Relaxed surfaces of NiIrGe2 (Pmc21)

Miller indices refer to the conventional cell with roughly a = 3.5 Å, b = 6.1 Å, c = 5.5 Å. A slab's termination, or an adsorbate's site, needn't be the most stable one. Unless it was free, the lattice is the bulk crystal's, which may come from another functional.

A (110) slab (16 Ge, 8 Ir and 8 Ni atoms), relaxed in r2SCAN+rVV10:
32
Lattice="5.4464 0 0 0 6.9482 0 0 0 25.4763" pbc="T T F"
Ge 4.467 0.044 7.323
Ge 3.721 3.456 7.387
Ir 0.055 4.919 8.125
Ni 2.766 1.427 8.178
Ir 2.76 5.544 8.341
Ni 5.352 2.02 8.405
Ge 1.689 3.373 9.111
Ge 1.039 0.095 9.167
Ge 4.39 5.284 10.242
Ge 3.773 1.682 10.253
Ir 0.014 3.207 11.095
Ni 2.69 6.668 11.074
Ni 5.428 0.26 11.369
Ir 2.727 3.759 11.367
Ge 1.674 1.655 12.193
Ge 1.026 5.258 12.265
Ge 3.749 6.868 13.212
Ge 4.397 3.523 13.283
Ir 0.004 1.419 14.109
Ni 2.705 4.918 14.108
Ir 2.737 1.971 14.382
Ni 5.413 5.458 14.402
Ge 1.05 3.496 15.223
Ge 1.667 6.842 15.234
Ge 3.762 5.083 16.309
Ge 4.412 1.805 16.365
Ni 2.628 3.158 17.072
Ir 0.037 6.582 17.136
Ni 0.043 3.751 17.298
Ir 2.779 0.259 17.351
Ge 0.997 1.721 18.089
Ge 1.744 5.133 18.153

A (011) slab (12 Ge, 6 Ir and 6 Ni atoms), relaxed in r2SCAN+rVV10 with the first 10 atoms held:
24
Lattice="3.5073 0 0 0 8.1018 0 0 0 25.5655" pbc="T T F"
Ge 0 4.16 10.341
Ge 1.754 6.257 11.192
Ge 1.754 1.385 11.937
Ni 0 7.853 12.021
Ir 1.754 3.812 12.057
Ni 0 2.057 13.606
Ir 1.754 6.143 13.619
Ge 0 4.401 13.801
Ge 0 7.822 14.373
Ge 1.754 1.816 15.224
Ge 1.754 2.375 7.181
Ge 1.754 5.731 7.795
Ni 0 4.103 8.04
Ir 1.754 0.017 8.147
Ir 1.754 2.471 9.606
Ni 0 6.438 9.558
Ge 0 0.684 9.705
Ni 0 3.362 15.976
Ge 1.754 5.022 15.989
Ir 1.754 7.484 16.136
Ni 0 5.762 17.356
Ir 1.754 1.897 17.639
Ge 0 0.052 17.779
Ge 0 3.603 18.318

A (010) slab (12 Ge, 6 Ir and 6 Ni atoms), relaxed in r2SCAN+rVV10 with the first 11 atoms held:
24
Lattice="3.5073 0 0 0 5.4464 0 0 0 31.334" pbc="T T F"
Ge 0 4.427 12.178
Ge 1.754 1.02 13.158
Ni 0 2.706 13.783
Ni 0 5.43 14.424
Ge 1.754 3.743 15.049
Ge 0 1.704 16.029
Ir 1.754 0.017 16.764
Ir 1.754 2.74 17.441
Ge 0 4.427 18.176
Ge 1.754 1.02 19.156
Ni 0 2.706 19.781
Ge 1.754 1.035 7.371
Ni 0 2.574 7.905
Ni 0 5.417 8.471
Ge 1.754 3.76 8.959
Ge 0 1.684 10.08
Ir 1.754 0.002 10.753
Ir 1.754 2.739 11.434
Ni 0 5.401 20.407
Ge 1.754 3.795 21.044
Ge 0 1.674 21.996
Ir 1.754 0.072 22.812
Ir 1.754 2.752 23.313
Ge 0 4.325 24.046

A (111) slab (16 Ge, 8 Ir and 8 Ni atoms), relaxed in r2SCAN+rVV10 with the first 14 atoms held:
32
Lattice="6.478 0 0 1.8989 6.6837 0 0 0 24.6305" pbc="T T F"
Ge 4.096 0.605 10.586
Ni 4.174 5.749 10.846
Ge 5.621 3.898 10.974
Ge 1.807 4.941 11.075
Ir 3.253 2.991 11.153
Ge 1.432 1.321 11.35
Ir 5.542 1.733 12.178
Ni 6.464 5.675 12.453
Ge 4.096 5.988 13.232
Ni 2.275 4.448 13.493
Ge 3.722 2.597 13.621
Ge 6.386 3.64 13.721
Ir 1.354 1.69 13.8
Ge 6.011 0.02 13.996
Ni 1.582 1.353 7.7
Ge 5.789 1.864 7.932
Ni 3.951 0.259 8.341
Ge 7.429 5.188 8.315
Ge 3.522 5.899 8.301
Ge 3.274 2.602 8.641
Ir 5.124 4.202 8.567
Ir 0.952 3.011 9.543
Ni 6.487 0.276 9.793
Ir 3.627 0.444 14.877
Ni 4.608 4.381 15.057
Ni 6.85 3.258 16.017
Ge 2.266 4.665 15.966
Ir 6.089 0.448 16.336
Ge 4.608 2.358 16.285
Ge 1.868 1.562 16.402
Ge 6.268 5.431 16.776
Ir 3.963 5.975 16.999

A (011) slab (48 Ge, 24 Ir and 24 Ni atoms), relaxed in r2SCAN+rVV10 with the first 40 atoms held:
96
Lattice="7.0145 0 0 0 16.2037 0 0 0 25.5655" pbc="T T F"
Ge 0 4.16 10.341
Ge 3.507 4.16 10.341
Ge 0 12.262 10.341
Ge 3.507 12.262 10.341
Ge 1.754 6.257 11.192
Ge 5.261 6.257 11.192
Ge 1.754 14.359 11.192
Ge 5.261 14.359 11.192
Ge 1.754 1.385 11.937
Ge 5.261 1.385 11.937
Ge 1.754 9.487 11.937
Ge 5.261 9.487 11.937
Ni 0 7.853 12.021
Ni 3.507 7.853 12.021
Ni 0 15.955 12.021
Ni 3.507 15.955 12.021
Ir 1.754 3.812 12.057
Ir 5.261 3.812 12.057
Ir 1.754 11.913 12.057
Ir 5.261 11.913 12.057
Ni 0 2.057 13.606
Ni 3.507 2.057 13.606
Ir 1.754 6.143 13.619
Ir 5.261 6.143 13.619
Ni 0 10.159 13.606
Ni 3.507 10.159 13.606
Ir 1.754 14.245 13.619
Ir 5.261 14.245 13.619
Ge 0 4.401 13.801
Ge 3.507 4.401 13.801
Ge 0 12.503 13.801
Ge 3.507 12.503 13.801
Ge 0 7.822 14.373
Ge 3.507 7.822 14.373
Ge 0 15.923 14.373
Ge 3.507 15.923 14.373
Ge 1.754 1.816 15.224
Ge 5.261 1.816 15.224
Ge 1.754 9.918 15.224
Ge 5.261 9.918 15.224
Ge 0 1.941 7.455
Ge 3.507 1.94 7.46
Ge 0 10.042 7.46
Ge 3.507 10.043 7.455
Ge 1.754 5.797 7.838
Ge 5.26 5.797 7.838
Ge 1.753 13.899 7.838
Ge 5.261 13.899 7.838
Ir 1.749 0.104 8.107
Ir 5.266 0.104 8.107
Ni 0 4.246 8.081
Ni 3.507 4.244 8.083
Ir 1.759 8.206 8.107
Ir 5.256 8.206 8.107
Ni 0 12.346 8.083
Ni 3.507 12.348 8.081
Ir 1.753 2.488 9.563
Ir 5.262 2.488 9.563
Ni 0 6.46 9.558
Ni 3.507 6.458 9.556
Ir 1.754 10.59 9.563
Ir 5.26 10.59 9.563
Ni 0 14.56 9.556
Ni 3.507 14.562 9.558
Ge 0 0.664 9.81
Ge 3.507 0.665 9.809
Ge 0 8.767 9.809
Ge 3.507 8.766 9.81
Ni 0 3.35 15.994
Ni 3.507 3.386 15.951
Ge 1.763 5.025 15.991
Ge 5.251 5.025 15.991
Ni 0 11.488 15.951
Ni 3.507 11.452 15.994
Ge 1.744 13.127 15.991
Ge 5.27 13.127 15.991
Ir 1.733 7.483 16.131
Ir 5.281 7.483 16.131
Ir 1.774 15.585 16.131
Ir 5.24 15.585 16.131
Ni 3.507 5.84 17.344
Ni 0 13.942 17.344
Ni 0 5.663 17.394
Ni 3.507 13.765 17.394
Ir 1.93 1.877 17.633
Ir 5.085 1.877 17.633
Ir 1.577 9.978 17.633
Ir 5.437 9.978 17.633
Ge 0 0.195 17.71
Ge 3.507 8.297 17.71
Ge 0 8.025 17.87
Ge 3.507 16.126 17.87
Ge 0 3.428 18.319
Ge 3.507 3.706 18.321
Ge 3.507 11.53 18.319
Ge 0 11.808 18.321

A (110) slab (12 Ge, 6 Ir and 6 Ni atoms), relaxed in RPBE:
24
Lattice="5.5288 0 0 0 7.0913 0 0 0 22.6514" pbc="T T F"
Ge 4.545 0.075 7.352
Ge 3.776 3.548 7.365
Ir 0.051 5.043 8.148
Ni 2.802 1.488 8.219
Ir 2.799 5.672 8.323
Ni 5.43 2.089 8.466
Ge 1.073 0.102 9.217
Ge 1.712 3.488 9.167
Ge 3.832 1.723 10.339
Ge 4.407 5.377 10.288
Ir 5.527 3.292 11.208
Ni 2.748 6.835 11.22
Ni 5.512 0.257 11.432
Ir 2.762 3.799 11.443
Ge 1.068 5.369 12.312
Ge 1.643 1.714 12.364
Ge 3.837 6.989 13.434
Ge 4.476 3.603 13.484
Ni 2.665 5.002 14.185
Ir 0.035 1.419 14.328
Ni 0.037 5.603 14.432
Ir 2.816 2.048 14.503
Ge 1.012 3.544 15.287
Ge 1.78 7.016 15.3

A (110) slab with H added as an adsorbate (12 Ge, 1 H, 6 Ir and 6 Ni atoms), relaxed in RPBE with the first 14 atoms held:
25
Lattice="5.5288 0 0 0 7.0913 0 0 0 22.6514" pbc="T T F"
Ge 4.545 0.075 6.102
Ge 3.776 3.548 6.115
Ir 0.051 5.043 6.898
Ni 2.802 1.488 6.969
Ir 2.799 5.672 7.073
Ni 5.43 2.089 7.216
Ge 1.712 3.488 7.917
Ge 1.073 0.102 7.967
Ge 4.407 5.377 9.038
Ge 3.832 1.723 9.089
Ir 5.527 3.292 9.958
Ni 2.748 6.835 9.97
Ni 5.512 0.257 10.182
Ir 2.762 3.799 10.193
Ge 1.65 1.719 11.12
Ge 1.071 5.372 11.06
Ge 4.456 3.605 12.216
Ge 3.866 7.019 12.151
Ni 2.686 5.038 12.918
Ir 0.017 1.482 13.198
Ni 0.02 5.604 13.176
Ir 2.79 2.037 13.376
Ge 1.759 6.989 14.04
Ge 1.044 3.618 14.076
H 4.251 1.751 14.393

A (110) slab with H added as an adsorbate (12 Ge, 1 H, 6 Ir and 6 Ni atoms), relaxed in RPBE with the first 14 atoms held:
25
Lattice="5.5288 0 0 0 7.0913 0 0 0 22.6514" pbc="T T F"
Ge 4.545 0.075 6.102
Ge 3.776 3.548 6.115
Ir 0.051 5.043 6.898
Ni 2.802 1.488 6.969
Ir 2.799 5.672 7.073
Ni 5.43 2.089 7.216
Ge 1.712 3.488 7.917
Ge 1.073 0.102 7.967
Ge 4.407 5.377 9.038
Ge 3.832 1.723 9.089
Ir 5.527 3.292 9.958
Ni 2.748 6.835 9.97
Ni 5.512 0.257 10.182
Ir 2.762 3.799 10.193
Ge 1.074 5.372 11.031
Ge 1.654 1.71 11.078
Ge 3.806 6.978 12.19
Ge 4.503 3.62 12.283
Ir 0.038 1.4 12.999
Ni 2.642 4.993 12.96
Ni 0.042 5.635 13.121
Ir 2.813 2.058 13.207
Ge 1.762 7.035 14.026
Ge 1.019 3.536 14.085
H 0.63 3.671 15.592
